Relaxed point defects in K3Ag4Te4 (Pbam)

Each is one defect in a periodic cell, named by the atoms that it adds and removes. Nearby atoms may have rearranged, and its site needn't be the most stable one. Unless it was free, the lattice is the bulk crystal's, which may come from another functional.

One Te vacancy (Ag24K18Te23), relaxed in r2SCAN+rVV10:
65
Lattice="0 8.6807 4.428 0 0 13.2841 17.5841 17.3615 8.8561" pbc="T T T"
K 4.351 4.307 2.314
Ag 0.775 0.838 2.415
K 0.049 4.36 4.425
Te 6.207 6.312 4.449
Ag 0.683 7.894 4.42
Ag 1.096 1.503 6.629
Te 7.114 10.842 6.641
Ag 9.763 11.83 6.636
Te 1.679 6.722 6.669
K 4.651 8.465 6.756
Te 2.645 10.624 8.703
K 0.025 4.345 8.817
Te 6.244 6.264 8.862
K 8.813 8.701 8.855
Ag 7.45 12.448 8.851
Ag 10.199 13.653 8.858
Te 14.853 15.402 8.859
K 8.827 17.372 8.879
Ag 1.474 8.078 9.163
Ag 0.799 0.858 10.858
Te 1.732 6.22 11.088
K 4.538 8.522 11.057
Te 7.123 10.832 11.054
Ag 9.761 11.813 11.068
K 4.264 12.853 11.07
K 13.302 13.169 11.109
Ag 7.849 14.254 11.071
Te 10.477 15.241 11.079
K 13.035 17.557 11.147
Te 15.992 19.6 11.084
Ag 1.487 8.104 12.972
Te 6.203 6.241 13.248
Ag 7.477 12.4 13.284
Ag 10.201 13.637 13.293
Ag 16.155 17.928 13.299
Te 11.389 19.795 13.282
Te 2.657 10.625 13.411
Te 14.994 15.41 13.356
K 4.66 8.465 15.375
K 4.454 12.87 15.39
Te 1.674 6.714 15.455
Te 7.171 10.793 15.506
Ag 9.805 11.796 15.508
K 13.303 13.158 15.495
Ag 7.886 14.257 15.491
Te 10.501 15.253 15.493
K 13.074 17.581 15.485
Te 15.986 19.578 15.487
Ag 16.45 24.669 15.49
Ag 7.51 12.42 17.707
Ag 10.234 13.643 17.7
Te 14.959 15.452 17.653
K 8.8 17.361 17.685
Ag 16.155 17.967 17.705
Te 11.39 19.773 17.7
K 13.288 13.184 19.899
Ag 7.813 14.293 19.923
Te 10.451 15.243 19.92
K 13.022 17.569 19.876
Ag 16.722 24.781 19.939
Te 16.019 19.599 19.956
Ag 15.838 17.997 22.161
Te 11.413 19.772 22.157
K 17.504 21.793 22.204
Ag 16.437 24.721 24.366
